Relaxed structures from a DFT study of the aqueous cleavage of the Si-Cl bond of SiH(SiH3)2-Cl (a cluster model of silicon after a halogen's etch) by F⁻; 3 further explicit waters

They can include metastable forms and fragments. Learned potentials proposed many of the starting structures.

The reactants' complex (1 Cl, 1 F, 13 H, 3 O and 3 Si atoms, charge -1, singlet), relaxed in B3LYP-D4 in a continuum of water:
21
pbc="F F F"
Si 1.955 -1.308 0.508
Si 0.183 -1.847 -0.931
Si -0.512 -0.131 -2.37
Cl -1.468 -2.555 0.194
F -0.375 0.598 0.483
O -2.768 1.651 0.403
O -0.842 0.141 3.014
O 1.198 2.656 0.33
H 2.58 -0.021 0.112
H 1.511 -1.244 1.921
H 3.006 -2.361 0.414
H 0.554 -3.047 -1.735
H -1.888 0.321 -2.053
H 0.43 1.014 -2.333
H -0.527 -0.646 -3.77
H -1.862 1.24 0.39
H -3.096 1.542 -0.501
H -0.632 0.28 2.052
H -0.132 -0.433 3.337
H 0.607 1.854 0.379
H 2.078 2.294 0.153

The products' complex (1 Cl, 1 F, 13 H, 3 O and 3 Si atoms, charge -1, singlet), relaxed in B3LYP-D4 in a continuum of water:
21
pbc="F F F"
Si -1.563 -0.349 2.478
Si 0.398 -0.703 1.24
Si 2.096 0.89 1.531
Cl -0.753 1.747 0.033
F 1.044 -2.106 1.89
O -2.521 -0.336 -1.675
O 1.059 1.021 -2.426
O -0.337 -1.208 -3.239
H -2.784 -0.394 1.634
H -1.515 0.949 3.197
H -1.699 -1.42 3.51
H 0.176 -1.108 -0.165
H 1.636 2.026 2.369
H 2.603 1.411 0.236
H 3.253 0.26 2.236
H -2.054 0.315 -1.11
H -1.806 -0.699 -2.244
H 1.945 0.853 -2.068
H 0.526 1.297 -1.644
H 0.053 -1.99 -2.821
H 0.244 -0.457 -2.961

An intermediate (1 Cl, 1 F, 13 H, 3 O and 3 Si atoms, charge -1, singlet), relaxed in B3LYP-D4 in a continuum of water:
21
pbc="F F F"
Si 2.827 -1.743 -0.503
Si 0.872 -0.63 0.147
Si -1.056 -1.072 -1.107
Cl 1.446 0.688 -2.244
F 0.502 -1.381 1.635
O -0.361 2.925 -0.956
O -1.795 -0.134 2.637
O -2.229 2.152 1.01
H 3.982 -0.814 -0.604
H 3.19 -2.794 0.494
H 2.637 -2.423 -1.81
H 1.051 0.752 0.638
H -2.026 -1.873 -0.302
H -0.713 -1.88 -2.306
H -1.756 0.162 -1.542
H 0.255 3.56 -0.56
H 0.22 2.241 -1.365
H -1.978 1.344 1.505
H -2.542 -0.73 2.472
H -1.517 2.311 0.353
H -1.006 -0.661 2.408

An intermediate (1 Cl, 1 F, 13 H, 3 O and 3 Si atoms, charge -1, singlet), relaxed in B3LYP-D4 in a continuum of water:
21
pbc="F F F"
Si 1.204 -1.111 0.816
Si -0.026 -0.591 -1.105
Si 1.119 -0.721 -3.141
Cl 0.328 -3.332 -1.377
F -1.882 1.933 0.698
O -2.435 -0.408 2.16
O -0.126 2.469 2.833
O -0.366 1.145 -0.954
H 2.541 -1.656 0.468
H 1.447 0.123 1.629
H 0.503 -2.075 1.703
H -1.439 -1.018 -1.104
H 0.344 -1.465 -4.167
H 1.36 0.649 -3.688
H 2.448 -1.36 -2.974
H -1.707 -0.444 2.798
H -2.272 0.413 1.656
H 0.541 1.775 2.715
H -0.755 2.319 2.101
H 0.388 1.753 -1.02
H -1.213 1.602 -0.046

A reactant or product on its own (1 Cl, 7 H and 3 Si atoms, singlet), relaxed in B3LYP-D4 in a continuum of water:
11
pbc="F F F"
Si 1.08 1.039 1.339
Si -0.654 0.572 -0.172
Si -0.408 -1.462 -1.318
Cl -2.437 0.428 0.962
H 0.789 2.298 2.071
H 1.196 -0.079 2.308
H 2.358 1.181 0.593
H -0.867 1.701 -1.113
H -1.585 -1.696 -2.194
H 0.826 -1.417 -2.145
H -0.299 -2.565 -0.33
